Relaxed surfaces of TaPd2 (Immm)

Miller indices refer to the conventional cell with roughly a = 2.9 Å, b = 8.4 Å, c = 3.8 Å. A slab's termination, or an adsorbate's site, needn't be the most stable one. Unless it was free, the lattice is the bulk crystal's, which may come from another functional.

A (101) slab (14 Pd and 7 Ta atoms), relaxed in r2SCAN:
21
Lattice="4.7931 0 0 -2.3966 4.2237 0 0 0 28.7162" pbc="T T F"
Ta 0.292 0 7.523
Pd 2.636 1.372 7.464
Pd 0.24 2.851 7.464
Ta 3.064 0 9.73
Pd 0.657 1.376 9.744
Pd 3.054 2.847 9.744
Ta 1.303 0 12.086
Pd 3.687 1.394 12.052
Pd 1.29 2.83 12.052
Ta 4.389 0 14.358
Pd 1.993 1.401 14.358
Pd -0.404 2.823 14.358
Ta 2.682 0 16.631
Pd 0.298 1.394 16.665
Pd 2.695 2.83 16.665
Ta 0.921 0 18.987
Pd 3.328 1.376 18.972
Pd 0.931 2.847 18.972
Ta 3.693 0 21.193
Pd 1.349 1.372 21.252
Pd -1.048 2.851 21.252

A (010) slab (8 Pd and 4 Ta atoms), relaxed in r2SCAN:
12
Lattice="2.8816 0 0 0 3.8302 0 0 0 30.3589" pbc="T T F"
Pd 0 0 7.488
Ta 1.441 1.915 8.878
Pd 0 0 10.267
Pd 1.441 1.915 11.67
Ta 0 0 13.071
Pd 1.441 1.915 14.458
Pd 0 0 15.901
Ta 1.441 1.915 17.287
Pd 0 0 18.689
Pd 1.441 1.915 20.091
Ta 0 0 21.481
Pd 1.441 1.915 22.871

A (031) slab (14 Pd and 7 Ta atoms), relaxed in r2SCAN:
21
Lattice="2.8816 0 0 1.4408 7.1308 0 0 0 28.5347" pbc="T T F"
Pd 2.882 1.687 7.403
Pd 2.882 6.371 7.441
Ta 1.441 4.005 7.633
Pd 1.441 2.34 9.719
Ta 1.441 7.116 9.678
Pd 2.882 4.743 9.789
Pd 1.441 0.711 11.959
Ta 2.882 3.078 12.009
Pd 1.441 5.466 12.035
Pd 2.882 1.405 14.262
Pd 1.441 3.808 14.273
Ta 2.882 6.172 14.267
Ta 1.441 2.135 16.526
Pd 1.441 6.878 16.5
Pd 2.882 4.503 16.575
Pd 1.441 0.47 18.745
Pd 2.882 2.873 18.816
Ta 1.441 5.228 18.857
Ta 2.882 1.208 20.902
Pd 1.441 3.526 21.131
Pd 2.882 5.973 21.094

A (121) slab (16 Pd and 8 Ta atoms), relaxed in r2SCAN:
24
Lattice="4.7931 0 0 -0.6642 4.8106 0 0 0 30.3868" pbc="T T F"
Pd 3.548 4.732 7.557
Ta 1.83 1.117 8.29
Pd 4.125 2.344 8.771
Pd 1.686 3.582 9.4
Ta 4.764 0.011 10.124
Pd 2.387 1.231 10.813
Pd -0.011 2.486 11.504
Ta 2.409 3.712 12.159
Pd 0.663 0.118 12.842
Pd 3.061 1.38 13.518
Ta 0.666 2.611 14.174
Pd 3.061 3.826 14.843
Pd 1.328 0.284 15.543
Ta 3.723 1.499 16.213
Pd 1.328 2.73 16.869
Pd 3.727 3.992 17.544
Ta 1.98 0.398 18.227
Pd 4.4 1.624 18.883
Pd 2.002 2.88 19.573
Ta -0.375 4.099 20.263
Pd 2.704 0.528 20.987
Pd 0.264 1.766 21.616
Ta 2.559 2.993 22.097
Pd 0.177 4.189 22.83

A (071) slab (20 Pd and 10 Ta atoms), relaxed in r2SCAN:
30
Lattice="2.8816 0 0 1.4408 14.0555 0 0 0 26.767" pbc="T T F"
Pd 2.882 1.714 7.531
Ta 2.882 13.562 8.384
Pd 2.882 5.334 8.659
Pd 1.441 11.276 8.882
Ta 1.441 3.099 9.416
Pd 2.882 8.949 9.676
Pd 2.882 0.858 10.217
Ta 1.441 6.749 10.555
Pd 2.882 12.599 10.874
Pd 2.882 4.519 11.321
Ta 1.441 10.357 11.572
Pd 1.441 2.274 12.079
Pd 2.882 8.161 12.42
Ta 1.441 14.03 12.799
Pd 1.441 5.946 13.248
Pd 2.882 11.763 13.519
Ta 2.882 3.679 13.968
Pd 1.441 9.548 14.347
Pd 1.441 1.379 14.688
Ta 2.882 7.352 15.195
Pd 1.441 13.189 15.446
Pd 1.441 5.109 15.893
Ta 2.882 10.96 16.212
Pd 2.882 2.796 16.55
Pd 1.441 8.759 17.091
Ta 1.441 0.554 17.351
Pd 2.882 6.432 17.885
Pd 1.441 12.375 18.108
Ta 1.441 4.147 18.383
Pd 2.882 1.939 19.236

A (130) slab (16 Pd and 8 Ta atoms), relaxed in r2SCAN:
24
Lattice="3.8302 0 0 -1.9151 6.0434 0 0 0 29.0174" pbc="T T F"
Pd 1.915 0.134 7.471
Pd 1.915 3.986 7.462
Ta 0 2.043 7.642
Pd 1.915 2.05 9.46
Pd 0 4.03 9.483
Ta 1.915 6.033 9.472
Pd 0 1.968 11.506
Ta 1.915 4.007 11.484
Pd 0 5.986 11.484
Ta 1.915 1.923 13.496
Pd 0 3.925 13.489
Pd 1.915 5.961 13.517
Pd 0 1.864 15.5
Pd 1.915 3.9 15.528
Ta 0 5.902 15.521
Pd 1.915 1.839 17.534
Ta 0 3.818 17.534
Pd 1.915 5.857 17.512
Ta 0 1.792 19.546
Pd 1.915 3.795 19.534
Pd 0 5.776 19.557
Ta 1.915 5.783 21.376
Pd 1.915 1.648 21.547
Pd 0 3.839 21.555

A (132) slab (20 Pd and 10 Ta atoms), relaxed in r2SCAN:
30
Lattice="4.8562 0 0 -0.1994 6.917 0 0 0 27.4041" pbc="T T F"
Pd 4.03 2.301 7.492
Pd 2.133 6.881 7.504
Ta 0.698 4.522 7.729
Pd 1.617 2.346 8.773
Pd 3.153 4.69 8.769
Ta 0.004 0.081 8.87
Ta 4.022 2.379 10.181
Pd 2.452 0.093 10.264
Pd 0.703 4.699 10.253
Pd 0.017 0.147 11.633
Pd 1.616 2.455 11.602
Ta 3.154 4.746 11.633
Ta 2.48 0.222 13.018
Pd 4.036 2.52 12.987
Pd 0.752 4.823 13.027
Pd 0.09 0.28 14.417
Ta 1.647 2.577 14.386
Pd 3.175 4.893 14.377
Pd 2.511 0.345 15.803
Pd 4.109 2.652 15.771
Ta 0.774 4.971 15.771
Pd 1.674 2.707 17.14
Ta 0.105 0.421 17.223
Pd 3.224 5.018 17.151
Ta 4.123 2.719 18.534
Pd 2.509 0.454 18.631
Pd 0.774 5.027 18.636
Ta 3.229 5.195 19.675
Pd 0.097 0.499 19.913
Pd 1.795 2.836 19.9

A (011) slab (8 Pd and 4 Ta atoms), relaxed in r2SCAN:
12
Lattice="2.8816 0 0 1.4408 4.6376 0 0 0 27.7023" pbc="T T F"
Pd 2.882 2.606 7.479
Ta 1.441 4.589 8.65
Pd 1.441 2.026 9.767
Pd 2.882 4.141 10.94
Ta 2.882 1.586 12.105
Pd 1.441 3.643 13.278
Pd 1.441 1.102 14.424
Ta 2.882 3.16 15.598
Pd 2.882 0.604 16.762
Pd 1.441 2.719 17.936
Ta 1.441 0.156 19.052
Pd 2.882 2.139 20.223

A (051) slab (20 Pd and 10 Ta atoms), relaxed in r2SCAN:
30
Lattice="2.8816 0 0 1.4408 10.4657 0 0 0 29.817" pbc="T T F"
Pd 2.882 2.258 7.518
Ta 2.882 10.452 8.156
Pd 1.441 8.13 8.4
Pd 2.882 5.733 8.918
Ta 1.441 3.442 9.536
Pd 2.882 1.141 10.122
Pd 2.882 9.243 10.528
Ta 1.441 6.933 10.966
Pd 2.882 4.645 11.544
Pd 1.441 2.348 12.133
Ta 1.441 10.457 12.612
Pd 2.882 8.126 13.055
Pd 1.441 5.812 13.62
Ta 2.882 3.514 14.169
Pd 1.441 1.201 14.664
Pd 1.441 9.313 15.153
Ta 2.882 6.999 15.648
Pd 1.441 4.702 16.197
Pd 2.882 2.387 16.762
Ta 1.441 0.056 17.205
Pd 1.441 8.165 17.684
Pd 2.882 5.869 18.273
Ta 1.441 3.58 18.851
Pd 2.882 1.27 19.289
Pd 2.882 9.372 19.695
Ta 1.441 7.072 20.281
Pd 2.882 4.781 20.899
Pd 1.441 2.383 21.417
Ta 2.882 0.062 21.661
Pd 2.882 8.255 22.299

A (170) slab (20 Pd and 10 Ta atoms), relaxed in r2SCAN:
30
Lattice="3.8302 0 0 -1.9151 10.9343 0 0 0 26.3763" pbc="T T F"
Pd 1.915 8.788 7.548
Ta 0 10.51 8.382
Pd 1.915 6.089 8.567
Pd 0 1.429 8.876
Ta 0 7.947 9.365
Pd 1.915 3.455 9.65
Pd 1.915 9.869 10.098
Ta 0 5.319 10.423
Pd 1.915 0.803 10.796
Pd 1.915 7.167 11.171
Ta 0 2.675 11.475
Pd 0 9.047 11.922
Pd 1.915 4.527 12.248
Ta 0 0.021 12.648
Pd 0 6.382 13.021
Pd 1.915 1.894 13.356
Ta 1.915 8.255 13.728
Pd 0 3.75 14.128
Pd 0 10.163 14.454
Ta 1.915 5.602 14.902
Pd 0 1.11 15.206
Pd 0 7.473 15.58
Ta 1.915 2.957 15.953
Pd 1.915 9.342 16.278
Pd 0 4.821 16.727
Ta 1.915 0.329 17.011
Pd 1.915 6.847 17.5
Pd 0 2.188 17.81
Ta 0 8.7 17.994
Pd 1.915 10.422 18.828

A (231) slab (20 Pd and 10 Ta atoms), relaxed in r2SCAN:
30
Lattice="4.8562 0 0 2.1661 7.8927 0 0 0 25.8583" pbc="T T F"
Pd 2.314 0.654 7.51
Pd 5.562 5.897 7.499
Ta 1.537 3.271 7.724
Pd 3.984 2.535 8.632
Pd 3.144 5.217 8.598
Ta 2.201 7.744 8.65
Pd 1.51 1.882 9.894
Ta 5.536 4.577 9.858
Pd 4.663 7.233 9.883
Ta 3.988 1.287 11.132
Pd 3.097 3.878 11.108
Pd 2.23 6.58 11.063
Pd 1.614 0.6 12.346
Pd 5.523 3.221 12.343
Ta 4.686 5.838 12.268
Pd 2.28 5.228 13.515
Pd 6.189 7.85 13.512
Ta 3.118 2.612 13.59
Ta 3.816 7.163 14.727
Pd 0.717 1.87 14.796
Pd 4.706 4.571 14.751
Pd 3.14 1.216 15.975
Ta 2.268 3.872 16
Pd 6.293 6.568 15.964
Ta 0.747 0.706 17.208
Pd 3.819 5.914 17.226
Pd 4.659 3.233 17.26
Ta 6.266 5.178 18.134
Pd 5.489 7.796 18.348
Pd 2.241 2.553 18.359

A (111) slab (20 Pd and 10 Ta atoms), relaxed in r2SCAN:
30
Lattice="4.7931 0 0 1.7324 8.7556 0 0 0 25.6306" pbc="T T F"
Pd 4.569 5.336 7.568
Ta 2.166 4.008 7.969
Pd 4.643 2.704 8.198
Pd 2.264 1.363 8.607
Ta 4.658 0.019 9.015
Pd 4.102 7.46 9.266
Pd 1.757 6.046 9.545
Ta 4.15 4.69 10.039
Pd 1.753 3.355 10.423
Pd 4.159 1.934 10.79
Ta 1.761 0.591 11.159
Pd 5.884 7.995 11.494
Pd 3.483 6.632 11.884
Ta 1.077 5.302 12.257
Pd 3.469 3.944 12.629
Pd 1.064 2.554 13.001
Ta 3.456 1.195 13.374
Pd 2.782 8.621 13.747
Pd 5.175 7.258 14.136
Ta 2.772 5.906 14.472
Pd 5.167 4.564 14.841
Pd 2.78 3.142 15.208
Ta 0.383 1.807 15.592
Pd 2.775 0.452 16.085
Pd 2.163 7.793 16.365
Ta 4.668 6.479 16.616
Pd 2.269 5.135 17.023
Pd 4.683 3.793 17.432
Ta 2.367 2.49 17.662
Pd 4.757 1.161 18.062
